Relaxed structures: P63/mmc Zn(0001) on Fm-3m SrO(100)

15 cells of Zn(0001) on 7 of SrO(100), with [1-210] along [01-3]; the film is strained by +3.7% and −0.2% in the plane and −4.0% along its normal. The learned potential PET-MAD placed the film on the substrate, for up to three pairs of terminations. DFT then relaxed up to 6 Å on each side of the interface, with the rest of the substrate held and the rest of the film rigid, and the same atoms of each slab alone.

The interface (O49Sr49Zn75), relaxed in r2SCAN+rVV10:
173
Lattice="3.6408 7.2816 0 -10.9224 3.6408 0 0 0 40.96" pbc="T T F"
Sr 0 0 6.665
O -1.821 1.816 6.736
Sr -7.282 3.641 6.665
Sr -3.641 3.641 6.665
Sr 0 3.641 6.665
O -9.103 5.457 6.736
O -5.462 5.457 6.736
O -1.821 5.457 6.736
O 1.819 5.457 6.736
Sr -7.282 7.282 6.665
Sr -3.641 7.282 6.665
Sr 0 7.282 6.665
O -5.462 9.098 6.736
O -1.822 9.098 6.736
O -0.001 0.001 9.217
Sr -5.461 1.822 9.215
Sr -1.82 1.822 9.215
O -7.283 3.642 9.217
O -3.642 3.642 9.217
O -0.001 3.642 9.217
Sr -9.102 5.463 9.215
Sr -5.461 5.463 9.215
Sr -1.82 5.463 9.215
Sr 1.821 5.463 9.215
O -7.283 7.283 9.217
O -3.642 7.283 9.217
O -0.001 7.283 9.217
Sr -5.461 9.104 9.215
Sr 0 0 11.797
O -5.461 1.82 11.797
O -1.82 1.82 11.797
Sr -7.282 3.641 11.797
Sr -3.641 3.641 11.797
Sr 0 3.641 11.797
O -9.102 5.461 11.797
O -5.461 5.461 11.797
O -1.82 5.461 11.797
O 1.82 5.461 11.797
Sr -7.282 7.282 11.797
Sr -3.641 7.282 11.797
Sr 0 7.282 11.797
O -5.461 9.102 11.797
O 0 0 14.371
Sr -5.461 1.82 14.371
Sr -1.82 1.82 14.371
O -7.282 3.641 14.371
O -3.641 3.641 14.371
O 0 3.641 14.371
Sr -9.102 5.461 14.371
Sr -5.461 5.461 14.371
Sr -1.82 5.461 14.371
Sr 1.82 5.461 14.371
O -7.282 7.282 14.371
O -3.641 7.282 14.371
O 0 7.282 14.371
Sr -5.461 9.102 14.371
Sr 0 0 16.946
O -5.461 1.82 16.946
O -1.82 1.82 16.946
Sr -7.282 3.641 16.946
Sr -3.641 3.641 16.946
Sr 0 3.641 16.946
O -9.102 5.461 16.946
O -5.461 5.461 16.946
O -1.82 5.461 16.946
O 1.82 5.461 16.946
Sr -7.282 7.282 16.946
Sr -3.641 7.282 16.946
Sr 0 7.282 16.946
O -5.461 9.102 16.946
Sr -1.816 1.804 19.495
O -7.279 3.618 19.52
O -3.64 3.634 19.526
O -0.022 3.657 19.512
Sr -1.805 5.447 19.537
Sr -9.11 5.476 19.476
Sr -5.463 5.473 19.479
Sr 1.826 5.466 19.506
O -7.257 7.311 19.519
Sr -5.463 9.114 19.546
Sr -1.825 9.095 19.548
O -7.252 10.908 19.523
O -3.612 7.291 19.562
O -0.051 7.275 19.566
O -1.832 1.796 21.893
O -9.098 5.492 21.879
O -5.446 5.479 21.872
O 1.833 5.468 21.911
Sr -0.028 0.049 22.132
Sr -3.644 3.59 22.059
Sr 0.058 3.573 22.096
Sr -7.288 3.81 22.053
Sr -3.692 7.198 22.104
Sr -7.332 7.29 22.114
O -5.51 1.853 22.203
O -1.83 5.387 22.228
Sr 0.113 7.255 22.177
O -5.392 9.126 22.205
Zn -5.716 2.001 24.216
Zn -5.145 9.157 24.234
Zn -1.889 5.244 24.257
Zn -3.181 2.442 25.247
Zn -4.515 4.641 25.171
Zn 0.644 5.085 25.239
Zn -0.525 2.686 25.291
Zn -9.917 4.058 25.312
Zn -7.214 4.179 25.28
Zn -8.771 6.49 25.257
Zn -6.096 6.772 25.272
Zn -3.455 7.2 25.315
Zn 1.944 7.546 25.328
Zn -7.566 8.957 25.3
Zn -0.744 7.32 25.384
Zn -7.235 2.788 27.512
Zn -4.581 3.075 27.462
Zn -1.914 3.353 27.451
Zn 0.764 3.561 27.528
Zn -8.668 4.99 27.491
Zn -5.995 5.231 27.476
Zn -3.342 5.503 27.511
Zn -0.72 5.725 27.515
Zn 1.973 5.973 27.502
Zn -7.458 7.422 27.539
Zn -4.804 7.712 27.505
Zn -2.155 7.956 27.511
Zn -6.243 9.842 27.517
Zn -0.434 1.123 27.555
Zn 0.511 8.187 27.562
Zn -5.865 2.173 29.762
Zn -3.195 2.415 29.762
Zn -0.525 2.658 29.762
Zn -9.991 4.114 29.762
Zn -7.322 4.357 29.762
Zn -4.652 4.6 29.762
Zn -1.982 4.843 29.762
Zn 0.688 5.085 29.762
Zn -8.778 6.542 29.762
Zn -6.108 6.784 29.762
Zn -3.438 7.027 29.762
Zn -0.768 7.27 29.762
Zn 1.902 7.512 29.762
Zn -7.564 8.969 29.762
Zn -4.894 9.211 29.762
Zn -0.431 1.132 31.997
Zn -7.227 2.831 31.997
Zn -4.557 3.073 31.997
Zn -1.887 3.316 31.997
Zn 0.783 3.559 31.997
Zn -8.683 5.015 31.997
Zn -6.013 5.258 31.997
Zn -3.344 5.501 31.997
Zn -0.674 5.743 31.997
Zn 1.996 5.986 31.997
Zn -7.47 7.442 31.997
Zn -4.8 7.685 31.997
Zn -2.13 7.928 31.997
Zn 0.54 8.171 31.997
Zn -6.256 9.87 31.997
Zn -5.864 2.176 34.32
Zn -3.194 2.418 34.32
Zn -0.524 2.661 34.32
Zn -9.99 4.117 34.32
Zn -7.32 4.36 34.32
Zn -4.65 4.603 34.32
Zn -1.98 4.846 34.32
Zn 0.689 5.088 34.32
Zn -8.777 6.545 34.32
Zn -6.107 6.787 34.32
Zn -3.437 7.03 34.32
Zn -0.767 7.273 34.32
Zn 1.903 7.516 34.32
Zn -7.563 8.972 34.32
Zn -4.893 9.214 34.32

The strained slab of P63/mmc Zn(0001) alone (Zn75), relaxed in r2SCAN+rVV10:
75
Lattice="3.6408 7.2816 0 -10.9224 3.6408 0 0 0 22.4" pbc="T T F"
Zn -5.862 2.165 6.643
Zn -3.192 2.408 6.643
Zn -0.522 2.65 6.643
Zn -9.989 4.107 6.643
Zn -7.319 4.349 6.643
Zn -4.649 4.592 6.643
Zn -1.979 4.835 6.643
Zn 0.691 5.077 6.643
Zn -8.775 6.534 6.643
Zn -6.105 6.777 6.643
Zn -3.435 7.019 6.643
Zn -0.765 7.262 6.643
Zn 1.905 7.505 6.643
Zn -7.561 8.961 6.643
Zn -4.891 9.204 6.643
Zn -0.429 1.121 8.967
Zn -7.225 2.82 8.967
Zn -4.555 3.063 8.967
Zn -1.885 3.306 8.967
Zn 0.785 3.549 8.967
Zn -8.681 5.005 8.967
Zn -6.011 5.247 8.967
Zn -3.341 5.49 8.967
Zn -0.671 5.733 8.967
Zn 1.998 5.976 8.967
Zn -7.468 7.432 8.967
Zn -4.798 7.675 8.967
Zn -2.128 7.917 8.967
Zn 0.542 8.16 8.967
Zn -6.254 9.859 8.967
Zn -5.864 2.162 11.199
Zn -3.194 2.405 11.199
Zn -0.524 2.647 11.199
Zn -9.99 4.103 11.199
Zn -7.32 4.346 11.199
Zn -4.65 4.589 11.199
Zn -1.98 4.832 11.199
Zn 0.69 5.074 11.199
Zn -8.776 6.531 11.199
Zn -6.106 6.773 11.199
Zn -3.436 7.016 11.199
Zn -0.767 7.259 11.199
Zn 1.903 7.502 11.199
Zn -7.563 8.958 11.199
Zn -4.893 9.201 11.199
Zn -0.429 1.121 13.434
Zn -7.225 2.82 13.434
Zn -4.556 3.063 13.434
Zn -1.886 3.305 13.434
Zn 0.784 3.548 13.434
Zn -8.682 5.004 13.434
Zn -6.012 5.247 13.434
Zn -3.342 5.49 13.434
Zn -0.672 5.732 13.434
Zn 1.998 5.975 13.434
Zn -7.468 7.431 13.434
Zn -4.798 7.674 13.434
Zn -2.128 7.917 13.434
Zn 0.542 8.16 13.434
Zn -6.255 9.859 13.434
Zn -5.862 2.165 15.757
Zn -3.192 2.408 15.757
Zn -0.523 2.65 15.757
Zn -9.989 4.107 15.757
Zn -7.319 4.349 15.757
Zn -4.649 4.592 15.757
Zn -1.979 4.835 15.757
Zn 0.691 5.077 15.757
Zn -8.775 6.534 15.757
Zn -6.105 6.777 15.757
Zn -3.435 7.019 15.757
Zn -0.765 7.262 15.757
Zn 1.905 7.505 15.757
Zn -7.561 8.961 15.757
Zn -4.891 9.204 15.757
